Relaxed point defects in BiAsO3 (P21/c)

Each is one defect in a periodic cell, named by the atoms that it adds and removes. Nearby atoms may have rearranged, and its site needn't be the most stable one. Unless it was free, the lattice is the bulk crystal's, which may come from another functional.

One Bi vacancy (As16Bi15O48, net moment 1 μB), relaxed in r2SCAN+rVV10:
79
Lattice="8.464 0 -5.4077 7.4775 0 -16.2217 7.4775 12.3333 -16.2217" pbc="T T T"
Bi 19.296 10.596 -33.312
O 18.985 11.308 -31.185
As 17.267 11.327 -30.836
O 19.268 8.02 -29.816
O 17.089 9.916 -29.778
Bi 15.316 10.554 -27.954
O 15.168 8.52 -27.215
O 12.838 10.44 -27.013
O 17.315 10.608 -27.032
O 14.922 11.47 -25.957
As 15.731 5.227 -25.828
As 13.202 11.36 -25.53
As 17.714 11.46 -25.494
Bi 13.289 8.015 -25.285
O 15.288 8.035 -24.412
O 13.179 9.997 -24.394
O 16.167 4.409 -24.3
Bi 13.592 4.311 -23.444
O 12.908 7.089 -23.313
As 11.187 7.166 -22.896
As 15.653 7.193 -22.882
Bi 11.346 10.585 -22.505
Bi 15.846 10.64 -22.499
O 11.166 8.515 -21.75
O 15.692 8.549 -21.76
O 13.792 2.075 -21.739
O 11.632 3.871 -21.625
O 13.347 10.509 -21.604
As 11.776 5.249 -20.526
O 10.98 11.411 -20.488
O 14.569 4.732 -20.245
O 10.061 5.452 -20.088
As 13.78 11.403 -20.111
Bi 9.302 8.092 -19.898
Bi 13.773 8.111 -19.914
O 12.081 4.358 -19.008
O 11.318 8.107 -19.012
O 13.602 10.033 -18.963
O 9.155 10.06 -18.98
O 13.944 2.228 -18.847
O 9.766 2.481 -18.319
Bi 14.109 4.206 -18.154
Bi 9.735 4.7 -18.053
O 13.426 7.117 -17.971
O 8.928 7.129 -17.919
As 11.714 7.206 -17.526
O 12.52 0.687 -17.161
As 8.973 1.855 -16.944
O 11.677 8.515 -16.345
O 8.223 3.272 -16.249
O 12.082 3.707 -16.165
O 9.387 10.609 -16.174
O 10.111 1.219 -15.878
Bi 12.204 1.739 -15.238
As 7.832 4.768 -15.113
As 12.223 5.137 -15.102
O 7.032 11.246 -15.018
O 10.523 5.34 -14.607
Bi 9.788 7.93 -14.479
O 7.329 7.922 -13.65
O 8.188 4.226 -13.494
O 10.425 2.408 -13.369
Bi 10.195 4.442 -12.575
O 9.396 7.002 -12.507
As 5.743 0.92 -12.307
As 10.177 1.059 -12.304
As 7.66 7.117 -12.093
O 8.468 0.964 -11.923
O 6.117 1.923 -10.862
O 10.592 1.748 -10.751
O 8.361 3.834 -10.712
Bi 8.099 1.831 -9.896
O 6.529 5.209 -9.211
O 4.131 4.319 -8.153
O 6.217 2.323 -8.134
As 6.191 1.014 -6.888
O 8.851 0.722 -6.603
O 4.411 0.791 -6.549
Bi 4.317 1.843 -4.539
